Tetragonal BaAuZn2Si from first principles

BaAuZn2Si was modelled from BaAuIn2Si (I4mm; itself a constructed crystal) by replacing In by Zn.

Method
The geometry is from r2SCAN (our DFT code, 500 eV cutoff) under symmetry constraints. Values from the hybrid HSE06 (our DFT code) follow a separate relaxation.

Computing times, on virtual CPUs of a shared AMD EPYC server
Method | k-points | One run
r2SCAN (our DFT code) | 8×8×8 | 57 s on 1 CPU
MS2 (GPAW) | 8×8×8 | not given
HSE06 (our DFT code) | 7×7×7 | 63 s on 4 CPUs
HSEsol (our DFT code) | 7×7×7 | 56 s on 4 CPUs
One run is the wall time to compute the 5-atom cell from scratch, at fixed geometry with those k-points, plus any analysis of its bands, orbitals and charges, which differs between methods.

The plasma energy is the unscreened one, from the bands' slopes on the Fermi surface, which was sampled on a fine grid of its own, and not on the k-mesh. It is not the plasmon's energy, which is shifted by transitions between bands. Among metals that have been measured, Drude fits to optical data mostly come within 10% of such values for simple and noble metals. They are up to about 40% lower for transition metals and their compounds, and lower still for strongly correlated ones. The mean over directions is a root mean square. Spin-orbit coupling can matter with Au: in tests on metals with 5d elements, it lowered the plasma energy by 5% typically and 17% at most. The resistivity is only the part that phonons cause in a perfect, ordered crystal, by the Boltzmann equation with harmonic phonons and no thermal expansion. In tests, half of 74 compounds measured 1.1 to 2 times r2SCAN's value, or 1.2 to 2.1 times PBEsol's, in part from their defects. A quarter measured more, carbides often several times as much, and a few about a third less than was computed. Spin-orbit coupling is left out, and can matter with Au: in tests with Ta, W, Re, Ir and Pt, leaving it out put the resistivity 4 to 36% low. The mean over directions is the inverse of the mean conductivity, and is near a polycrystal's value. HSE06 tends to make a metal's bands too wide and its moments too large, so a GGA is often nearer to measurement.

Structure
The crystal is tetragonal (I4mm). Its primitive cell in POSCAR format:
BaAuZn2Si
1.0
0 -4.4174 0
-4.4174 0 0
2.2087 -2.2087 -5.479
Si Zn Ba Au
1 2 1 1
Direct
0.6179 0.3821 0.7643
0.7381 0.7619 0.5238
0.2381 0.2619 0.5238
0.9966 0.0034 0.0069
0.3781 0.6219 0.2438

Properties
Property | Method and value
Formation energy (eV/atom) | r2SCAN gives −0.454, HSE06 gives −0.408
Volume per atom (Å³) | r2SCAN gives 21.38, HSE06 gives 21.75
Resistivity from phonons at 300 K (mean over directions), in μΩ cm | r2SCAN gives 21.4
Drude plasma energy (mean over directions), in eV | r2SCAN gives 5.12

It has no band gap in r2SCAN. It has none in HSE06 or HSEsol either.

Stability
At 0 K, r2SCAN finds no imaginary vibration in a supercell of 135 atoms.